Relaxed structures from a DFT study of AlH(CH3)2 adsorbed on Al-terminated θ-CuAl2(001) precovered with 15.7 Al per nm²

They can include metastable forms and reference structures, such as a clean host or a free molecule. Learned potentials proposed many of the starting structures, and made any amorphous part.

A slab (Al88C2Cu24H7), relaxed in rev-vdW-DF2 with the first 48 atoms held:
121
Lattice="12.0884 0 0 0 12.0884 0 0 0 27.5" pbc="T T F"
Al 3.979 0.957 6
Al 10.023 0.957 6
Al 0.957 2.065 6
Al 7.001 2.065 6
Al 5.088 3.979 6
Al 11.132 3.979 6
Al 2.065 5.088 6
Al 8.11 5.088 6
Al 3.979 7.001 6
Al 10.023 7.001 6
Al 0.957 8.11 6
Al 7.001 8.11 6
Al 5.088 10.023 6
Al 11.132 10.023 6
Al 2.065 11.132 6
Al 8.11 11.132 6
Cu 0 0 7.218
Cu 6.044 0 7.218
Cu 3.022 3.022 7.218
Cu 9.066 3.022 7.218
Cu 0 6.044 7.218
Cu 6.044 6.044 7.218
Cu 3.022 9.066 7.218
Cu 9.066 9.066 7.218
Al 2.065 0.957 8.435
Al 8.11 0.957 8.435
Al 5.088 2.065 8.435
Al 11.132 2.065 8.435
Al 0.957 3.979 8.435
Al 7.001 3.979 8.435
Al 3.979 5.088 8.435
Al 10.023 5.088 8.435
Al 2.065 7.001 8.435
Al 8.11 7.001 8.435
Al 5.088 8.11 8.435
Al 11.132 8.11 8.435
Al 0.957 10.023 8.435
Al 7.001 10.023 8.435
Al 3.979 11.132 8.435
Al 10.023 11.132 8.435
Cu 0 0 9.653
Cu 6.044 0 9.653
Cu 3.022 3.022 9.653
Cu 9.066 3.022 9.653
Cu 0 6.044 9.653
Cu 6.044 6.044 9.653
Cu 3.022 9.066 9.653
Cu 9.066 9.066 9.653
Al 9.993 0.928 10.819
Al 3.96 0.959 10.777
Al 0.929 2.087 10.793
Al 7.008 2.057 10.815
Al 5.048 4.027 10.832
Al 11.142 3.96 10.815
Al 2.085 5.11 10.848
Al 8.104 5.1 10.784
Al 10.008 6.985 10.772
Al 1.015 8.056 10.836
Al 6.989 8.131 10.834
Al 5.119 10.005 10.828
Al 11.131 10.021 10.804
Al 2.074 11.144 10.775
Al 3.98 7.007 10.878
Al 8.103 11.13 10.864
Cu 9.057 3.018 12.112
Cu 2.986 3.058 12.113
Cu 0.015 5.996 12.12
Cu 6.019 6.065 12.13
Cu 9.086 9.107 12.135
Cu 12.055 12.069 12.119
Cu 3.067 9.061 12.151
Cu 6.068 12.087 12.154
Al 5.098 2.143 12.968
Al 6.981 3.949 13.018
Al 11.199 8.096 12.972
Al 0.922 9.96 12.969
Al 3.904 11.226 13.028
Al 1.923 1.06 13.14
Al 11.098 2.071 13.138
Al 9.98 5.108 13.076
Al 8.102 7.028 13.091
Al 8.14 1.005 13.338
Al 0.959 4.003 13.303
Al 3.928 5.152 13.285
Al 2.047 6.983 13.342
Al 5.116 8.112 13.317
Al 7.065 10.06 13.334
Al 9.993 11.195 13.299
Al 5.881 0.232 14.733
Al 3.144 2.886 14.749
Al 6.208 5.841 14.79
Al 11.835 6.123 14.809
Al 9.369 8.896 14.776
Al 2.87 9.268 14.756
Al 8.941 3.32 14.895
Al 0.24 11.754 14.877
Al 3.003 0.123 15.384
Al 5.94 3.095 15.366
Al 0.082 8.944 15.357
Al 9.995 0.894 15.482
Al 0.295 2.352 15.46
Al 9.054 6.082 15.476
Al 6.911 8.324 15.578
Al 7.84 10.875 15.993
Al 4.432 7.495 16.06
Al 1.474 4.535 16.192
Al 5.023 10.222 16.179
Al 4.138 4.851 16.297
Al 1.801 7.187 16.298
Al 7.624 1.445 16.511
Al 10.482 10.6 16.58
H 4.657 10.636 17.8
Al 3.328 11.806 18.017
H 5.018 1.678 18.312
H 1.611 9.864 18.25
C 1.86 10.77 18.826
C 4.143 1.3 18.864
H 3.409 2.12 18.921
H 0.946 11.383 18.892
H 2.126 10.457 19.849
H 4.466 1.069 19.893

A slab (Al88C2Cu24H7), relaxed in rev-vdW-DF2 with the first 48 atoms held:
121
Lattice="12.0884 0 0 0 12.0884 0 0 0 27.5" pbc="T T F"
Al 3.979 0.957 6
Al 10.023 0.957 6
Al 0.957 2.065 6
Al 7.001 2.065 6
Al 5.088 3.979 6
Al 11.132 3.979 6
Al 2.065 5.088 6
Al 8.11 5.088 6
Al 3.979 7.001 6
Al 10.023 7.001 6
Al 0.957 8.11 6
Al 7.001 8.11 6
Al 5.088 10.023 6
Al 11.132 10.023 6
Al 2.065 11.132 6
Al 8.11 11.132 6
Cu 0 0 7.218
Cu 6.044 0 7.218
Cu 3.022 3.022 7.218
Cu 9.066 3.022 7.218
Cu 0 6.044 7.218
Cu 6.044 6.044 7.218
Cu 3.022 9.066 7.218
Cu 9.066 9.066 7.218
Al 2.065 0.957 8.435
Al 8.11 0.957 8.435
Al 5.088 2.065 8.435
Al 11.132 2.065 8.435
Al 0.957 3.979 8.435
Al 7.001 3.979 8.435
Al 3.979 5.088 8.435
Al 10.023 5.088 8.435
Al 2.065 7.001 8.435
Al 8.11 7.001 8.435
Al 5.088 8.11 8.435
Al 11.132 8.11 8.435
Al 0.957 10.023 8.435
Al 7.001 10.023 8.435
Al 3.979 11.132 8.435
Al 10.023 11.132 8.435
Cu 0 0 9.653
Cu 6.044 0 9.653
Cu 3.022 3.022 9.653
Cu 9.066 3.022 9.653
Cu 0 6.044 9.653
Cu 6.044 6.044 9.653
Cu 3.022 9.066 9.653
Cu 9.066 9.066 9.653
Al 9.991 0.929 10.817
Al 3.958 0.962 10.777
Al 0.944 2.075 10.816
Al 7.006 2.065 10.809
Al 5.041 4.032 10.84
Al 11.152 3.955 10.805
Al 8.104 5.101 10.778
Al 10.009 6.987 10.769
Al 1.01 8.065 10.835
Al 6.987 8.132 10.833
Al 5.112 10.007 10.837
Al 11.13 10.026 10.808
Al 2.067 11.14 10.779
Al 2.086 5.106 10.854
Al 3.975 7.009 10.878
Al 8.104 11.13 10.862
Cu 2.991 3.045 12.123
Cu 9.064 3.02 12.102
Cu 0.018 5.995 12.117
Cu 6.009 6.062 12.13
Cu 9.084 9.111 12.141
Cu 12.057 12.079 12.11
Cu 6.067 0.002 12.153
Cu 3.048 9.062 12.151
Al 5.109 2.155 12.965
Al 7 3.953 13.024
Al 11.207 8.1 12.96
Al 0.912 9.99 12.996
Al 3.862 11.254 13.006
Al 11.118 2.09 13.113
Al 9.972 5.123 13.054
Al 8.088 7.033 13.095
Al 1.894 1.063 13.205
Al 8.158 0.978 13.311
Al 0.991 4.015 13.317
Al 3.909 5.132 13.3
Al 2.047 6.997 13.346
Al 5.09 8.113 13.315
Al 7.044 10.06 13.323
Al 10.049 11.175 13.31
Al 5.85 0.231 14.717
Al 3.172 2.824 14.807
Al 6.186 5.838 14.779
Al 11.832 6.117 14.798
Al 9.381 8.872 14.78
Al 2.86 9.299 14.783
Al 8.993 3.299 14.861
Al 0.343 11.71 15.038
Al 10.008 0.853 15.445
Al 0.294 2.339 15.446
Al 5.95 3.106 15.369
Al 0.08 8.908 15.359
Al 3.072 0.057 15.485
Al 9.049 6.056 15.471
Al 6.904 8.317 15.518
Al 7.847 10.89 15.953
Al 4.433 7.512 16.064
Al 1.472 4.522 16.173
Al 5.046 10.205 16.214
Al 4.13 4.858 16.295
Al 1.809 7.171 16.302
Al 7.639 1.44 16.453
Al 10.48 10.567 16.583
H 5.049 10.544 17.883
H 4.902 1.503 18.244
Al 6.479 11.495 18.388
C 5.528 1.03 19.018
H 7.666 9.337 19.223
H 6.208 1.799 19.417
C 7.51 10.352 19.62
H 4.86 0.716 19.841
H 8.504 10.786 19.815
H 6.988 10.265 20.587

A slab (Al88C2Cu24H7), relaxed in rev-vdW-DF2 with the first 48 atoms held:
121
Lattice="12.0884 0 0 0 12.0884 0 0 0 27.5" pbc="T T F"
Al 3.979 0.957 6
Al 10.023 0.957 6
Al 0.957 2.065 6
Al 7.001 2.065 6
Al 5.088 3.979 6
Al 11.132 3.979 6
Al 2.065 5.088 6
Al 8.11 5.088 6
Al 3.979 7.001 6
Al 10.023 7.001 6
Al 0.957 8.11 6
Al 7.001 8.11 6
Al 5.088 10.023 6
Al 11.132 10.023 6
Al 2.065 11.132 6
Al 8.11 11.132 6
Cu 0 0 7.218
Cu 6.044 0 7.218
Cu 3.022 3.022 7.218
Cu 9.066 3.022 7.218
Cu 0 6.044 7.218
Cu 6.044 6.044 7.218
Cu 3.022 9.066 7.218
Cu 9.066 9.066 7.218
Al 2.065 0.957 8.435
Al 8.11 0.957 8.435
Al 5.088 2.065 8.435
Al 11.132 2.065 8.435
Al 0.957 3.979 8.435
Al 7.001 3.979 8.435
Al 3.979 5.088 8.435
Al 10.023 5.088 8.435
Al 2.065 7.001 8.435
Al 8.11 7.001 8.435
Al 5.088 8.11 8.435
Al 11.132 8.11 8.435
Al 0.957 10.023 8.435
Al 7.001 10.023 8.435
Al 3.979 11.132 8.435
Al 10.023 11.132 8.435
Cu 0 0 9.653
Cu 6.044 0 9.653
Cu 3.022 3.022 9.653
Cu 9.066 3.022 9.653
Cu 0 6.044 9.653
Cu 6.044 6.044 9.653
Cu 3.022 9.066 9.653
Cu 9.066 9.066 9.653
Al 9.992 0.929 10.819
Al 3.965 0.965 10.784
Al 0.947 2.075 10.818
Al 7.007 2.062 10.816
Al 5.046 4.028 10.836
Al 11.153 3.955 10.806
Al 8.104 5.103 10.774
Al 10.01 6.992 10.77
Al 1.01 8.067 10.832
Al 6.986 8.133 10.826
Al 5.111 10.011 10.84
Al 11.129 10.028 10.809
Al 2.071 11.145 10.779
Al 2.086 5.105 10.852
Al 3.973 7.009 10.874
Al 8.104 11.133 10.861
Cu 2.996 3.046 12.126
Cu 9.065 3.025 12.104
Cu 0.023 5.999 12.117
Cu 6.01 6.065 12.121
Cu 3.044 9.071 12.144
Cu 9.083 9.12 12.149
Cu 12.06 12.081 12.113
Cu 6.07 0.005 12.157
Al 5.11 2.15 12.982
Al 6.99 3.959 13.013
Al 9.972 5.135 13.048
Al 11.204 8.101 12.966
Al 0.909 9.986 12.988
Al 3.871 11.257 13.017
Al 11.125 2.095 13.113
Al 8.088 7.036 13.088
Al 1.896 1.068 13.213
Al 8.153 0.999 13.322
Al 0.996 4.019 13.316
Al 3.914 5.138 13.294
Al 2.052 7.005 13.344
Al 5.089 8.123 13.289
Al 7.048 10.074 13.327
Al 10.046 11.187 13.314
Al 5.868 0.23 14.74
Al 3.172 2.834 14.813
Al 8.997 3.301 14.836
Al 6.195 5.848 14.772
Al 11.838 6.119 14.796
Al 9.379 8.874 14.793
Al 2.855 9.315 14.778
Al 0.353 11.7 15.038
Al 0.313 2.333 15.442
Al 5.945 3.129 15.375
Al 0.086 8.908 15.355
Al 3.085 0.061 15.502
Al 10.031 0.854 15.465
Al 9.052 6.058 15.465
Al 6.874 8.349 15.483
Al 4.428 7.526 16.023
Al 7.872 10.894 15.957
Al 1.466 4.527 16.176
Al 4.123 4.883 16.288
Al 1.811 7.176 16.314
Al 5.022 10.237 16.252
Al 7.662 1.481 16.419
Al 10.503 10.566 16.608
H 5.126 10.407 17.954
H 6.898 7.756 18.512
Al 6.85 10.391 18.456
C 7.241 8.584 19.152
H 6.408 0.747 19.251
H 8.328 8.462 19.289
C 6.998 11.981 19.619
H 8.043 0.227 19.719
H 6.767 8.455 20.14
H 6.633 11.735 20.631

A slab (Al88C2Cu24H7), relaxed in rev-vdW-DF2 with the first 48 atoms held:
121
Lattice="12.0884 0 0 0 12.0884 0 0 0 27.5" pbc="T T F"
Al 3.979 0.957 6
Al 10.023 0.957 6
Al 0.957 2.065 6
Al 7.001 2.065 6
Al 5.088 3.979 6
Al 11.132 3.979 6
Al 2.065 5.088 6
Al 8.11 5.088 6
Al 3.979 7.001 6
Al 10.023 7.001 6
Al 0.957 8.11 6
Al 7.001 8.11 6
Al 5.088 10.023 6
Al 11.132 10.023 6
Al 2.065 11.132 6
Al 8.11 11.132 6
Cu 0 0 7.218
Cu 6.044 0 7.218
Cu 3.022 3.022 7.218
Cu 9.066 3.022 7.218
Cu 0 6.044 7.218
Cu 6.044 6.044 7.218
Cu 3.022 9.066 7.218
Cu 9.066 9.066 7.218
Al 2.065 0.957 8.435
Al 8.11 0.957 8.435
Al 5.088 2.065 8.435
Al 11.132 2.065 8.435
Al 0.957 3.979 8.435
Al 7.001 3.979 8.435
Al 3.979 5.088 8.435
Al 10.023 5.088 8.435
Al 2.065 7.001 8.435
Al 8.11 7.001 8.435
Al 5.088 8.11 8.435
Al 11.132 8.11 8.435
Al 0.957 10.023 8.435
Al 7.001 10.023 8.435
Al 3.979 11.132 8.435
Al 10.023 11.132 8.435
Cu 0 0 9.653
Cu 6.044 0 9.653
Cu 3.022 3.022 9.653
Cu 9.066 3.022 9.653
Cu 0 6.044 9.653
Cu 6.044 6.044 9.653
Cu 3.022 9.066 9.653
Cu 9.066 9.066 9.653
Al 10.002 0.939 10.829
Al 3.958 0.96 10.777
Al 0.937 2.078 10.82
Al 6.997 2.077 10.801
Al 5.032 4.045 10.847
Al 11.148 3.956 10.808
Al 8.107 5.098 10.781
Al 10.009 6.98 10.779
Al 1.007 8.063 10.823
Al 6.995 8.119 10.833
Al 5.116 10 10.824
Al 11.13 10.025 10.809
Al 2.071 11.143 10.771
Al 2.079 5.103 10.864
Al 3.974 7 10.868
Al 8.113 11.131 10.857
Cu 6.053 0.001 12.131
Cu 2.992 3.048 12.131
Cu 9.064 3.016 12.093
Cu 0.01 5.991 12.12
Cu 6.01 6.062 12.142
Cu 3.054 9.049 12.131
Cu 12.044 12.077 12.135
Cu 9.092 9.093 12.15
Al 5.113 2.154 12.964
Al 7.006 3.959 13.027
Al 11.22 8.108 12.958
Al 0.935 9.977 12.967
Al 3.866 11.234 13.011
Al 9.978 5.088 13.078
Al 8.096 7.022 13.114
Al 8.209 0.923 13.22
Al 1.913 1.055 13.186
Al 11.1 2.09 13.158
Al 7.003 10.02 13.225
Al 0.984 4.012 13.327
Al 3.916 5.131 13.317
Al 2.038 6.989 13.325
Al 5.061 8.091 13.327
Al 10.075 11.078 13.403
Al 5.869 0.232 14.672
Al 3.186 2.818 14.81
Al 6.197 5.869 14.806
Al 11.822 6.129 14.807
Al 2.873 9.285 14.763
Al 8.916 3.242 14.882
Al 9.481 8.683 14.919
Al 0.331 11.709 14.984
Al 0.151 8.92 15.338
Al 5.983 3.087 15.366
Al 3.042 0.068 15.487
Al 10.02 0.878 15.519
Al 0.339 2.318 15.475
Al 9.027 5.958 15.488
Al 6.876 8.42 15.461
Al 8.034 10.897 15.607
Al 4.463 7.573 16.137
Al 1.49 4.53 16.151
Al 4.994 10.312 16.204
Al 4.151 4.874 16.281
Al 1.846 7.162 16.287
Al 7.58 1.315 16.501
Al 10.553 10.554 16.626
H 5.363 10.874 17.832
Al 7.096 11.126 18.02
H 6.942 2.211 18.452
C 7.148 1.139 18.637
H 6.251 0.847 19.217
H 8.025 1.104 19.302
H 7.53 9.098 19.523
C 7.617 10.187 19.664
H 8.665 10.403 19.927
H 6.984 10.47 20.519

A slab (Al88C2Cu24H7), relaxed in rev-vdW-DF2 with the first 48 atoms held:
121
Lattice="12.0884 0 0 0 12.0884 0 0 0 27.5" pbc="T T F"
Al 3.979 0.957 6
Al 10.023 0.957 6
Al 0.957 2.065 6
Al 7.001 2.065 6
Al 5.088 3.979 6
Al 11.132 3.979 6
Al 2.065 5.088 6
Al 8.11 5.088 6
Al 3.979 7.001 6
Al 10.023 7.001 6
Al 0.957 8.11 6
Al 7.001 8.11 6
Al 5.088 10.023 6
Al 11.132 10.023 6
Al 2.065 11.132 6
Al 8.11 11.132 6
Cu 0 0 7.218
Cu 6.044 0 7.218
Cu 3.022 3.022 7.218
Cu 9.066 3.022 7.218
Cu 0 6.044 7.218
Cu 6.044 6.044 7.218
Cu 3.022 9.066 7.218
Cu 9.066 9.066 7.218
Al 2.065 0.957 8.435
Al 8.11 0.957 8.435
Al 5.088 2.065 8.435
Al 11.132 2.065 8.435
Al 0.957 3.979 8.435
Al 7.001 3.979 8.435
Al 3.979 5.088 8.435
Al 10.023 5.088 8.435
Al 2.065 7.001 8.435
Al 8.11 7.001 8.435
Al 5.088 8.11 8.435
Al 11.132 8.11 8.435
Al 0.957 10.023 8.435
Al 7.001 10.023 8.435
Al 3.979 11.132 8.435
Al 10.023 11.132 8.435
Cu 0 0 9.653
Cu 6.044 0 9.653
Cu 3.022 3.022 9.653
Cu 9.066 3.022 9.653
Cu 0 6.044 9.653
Cu 6.044 6.044 9.653
Cu 3.022 9.066 9.653
Cu 9.066 9.066 9.653
Al 9.994 0.923 10.801
Al 3.967 0.951 10.786
Al 0.958 2.06 10.845
Al 7.001 2.076 10.805
Al 5.038 4.034 10.846
Al 11.153 3.951 10.804
Al 2.086 5.098 10.841
Al 8.102 5.111 10.774
Al 10.003 6.991 10.762
Al 1 8.054 10.839
Al 6.982 8.142 10.836
Al 5.112 10.015 10.846
Al 11.132 10.02 10.8
Al 2.087 11.136 10.789
Al 3.98 7.016 10.891
Al 8.097 11.132 10.865
Cu 6.095 0.033 12.137
Cu 2.991 3.021 12.128
Cu 9.055 3.03 12.112
Cu 0.011 5.985 12.131
Cu 6.004 6.1 12.144
Cu 3.043 9.047 12.147
Cu 9.064 9.131 12.138
Cu 0.007 12.066 12.097
Al 5.116 2.16 12.967
Al 6.979 3.99 13.016
Al 9.936 5.161 13.021
Al 11.161 8.082 12.978
Al 0.899 9.95 12.981
Al 11.087 2.037 13.108
Al 4.005 11.157 13.1
Al 2.018 0.94 13.184
Al 0.96 3.956 13.239
Al 8.068 7.087 13.155
Al 8.177 0.972 13.296
Al 3.919 5.089 13.291
Al 2.061 6.976 13.294
Al 10.085 11.196 13.286
Al 5.112 8.169 13.37
Al 7.041 10.092 13.382
Al 9.31 8.963 14.74
Al 5.927 0.33 14.754
Al 3.192 2.781 14.835
Al 8.969 3.287 14.824
Al 6.187 5.917 14.756
Al 11.859 6.084 14.802
Al 2.837 9.254 14.78
Al 0.414 11.631 15.034
Al 0.428 2.241 15.303
Al 10.069 0.858 15.426
Al 5.99 3.145 15.387
Al 0.026 8.856 15.373
Al 9.107 6.029 15.472
Al 3.174 12.054 15.546
Al 5.26 10.035 15.663
Al 7.829 10.828 16.103
Al 1.5 4.535 16.212
Al 4.14 4.909 16.198
Al 1.912 7.164 16.182
Al 4.584 7.551 16.228
Al 7.29 7.981 16.207
Al 7.699 1.451 16.475
Al 10.491 10.584 16.596
H 9.975 4.116 17.943
H 1.077 4.285 17.867
Al 0.134 2.794 17.951
H 2.321 1.487 18.474
C 10.461 3.386 18.61
H 9.774 2.532 18.73
H 0.897 0.469 18.777
C 1.294 1.492 18.873
H 10.577 3.861 19.599
H 1.351 1.729 19.949
